Relaxed surfaces of Li2MgSiSe4 (Pmn21)

Miller indices refer to the conventional cell with roughly a = 8.1 Å, b = 7.0 Å, c = 6.6 Å. A slab's termination, or an adsorbate's site, needn't be the most stable one. Unless it was free, the lattice is the bulk crystal's, which may come from another functional.

A (010) slab (12 Li, 6 Mg, 24 Se and 6 Si atoms), relaxed in r2SCAN+rVV10 with the first 16 atoms held:
48
Lattice="6.5814 0 0 0 7.9392 0 0 0 33.2752" pbc="T T F"
Li 6.571 1.939 14.295
Se 4.043 2.133 14.286
Se 4.043 5.806 14.286
Li 6.571 6 14.295
Se 1.006 3.97 15.317
Si 3.279 3.97 15.405
Mg 3.316 0 15.604
Se 0.726 0 15.724
Se 4.017 3.97 17.551
Mg 0.025 3.97 17.671
Si 6.57 0 17.87
Se 4.297 0 17.958
Se 0.752 1.837 18.99
Li 3.281 2.031 18.98
Li 3.281 5.908 18.98
Se 0.752 6.102 18.99
Se 3.945 2.122 7.037
Se 3.945 5.817 7.037
Li 6.389 1.992 7.46
Li 6.389 5.947 7.46
Se 1.013 3.97 8.219
Si 3.311 3.97 8.204
Mg 3.361 0 8.433
Se 0.746 0 8.614
Se 4.04 3.97 10.372
Mg 0.04 3.97 10.575
Se 4.304 0 10.822
Si 6.574 0 10.762
Li 3.306 2.048 11.834
Li 3.306 5.891 11.834
Se 0.77 1.832 11.877
Se 0.77 6.107 11.877
Li 0.015 1.922 21.442
Se 4.061 2.138 21.398
Se 4.061 5.801 21.398
Li 0.015 6.017 21.442
Se 1.014 3.97 22.453
Si 3.283 3.97 22.513
Mg 3.33 0 22.7
Se 0.749 0 22.903
Se 4.036 3.97 24.661
Mg 0.07 3.97 24.842
Si 0.02 0 25.072
Se 4.303 0 25.056
Li 3.099 1.978 25.815
Li 3.099 5.962 25.815
Se 0.654 1.847 26.238
Se 0.654 6.092 26.238
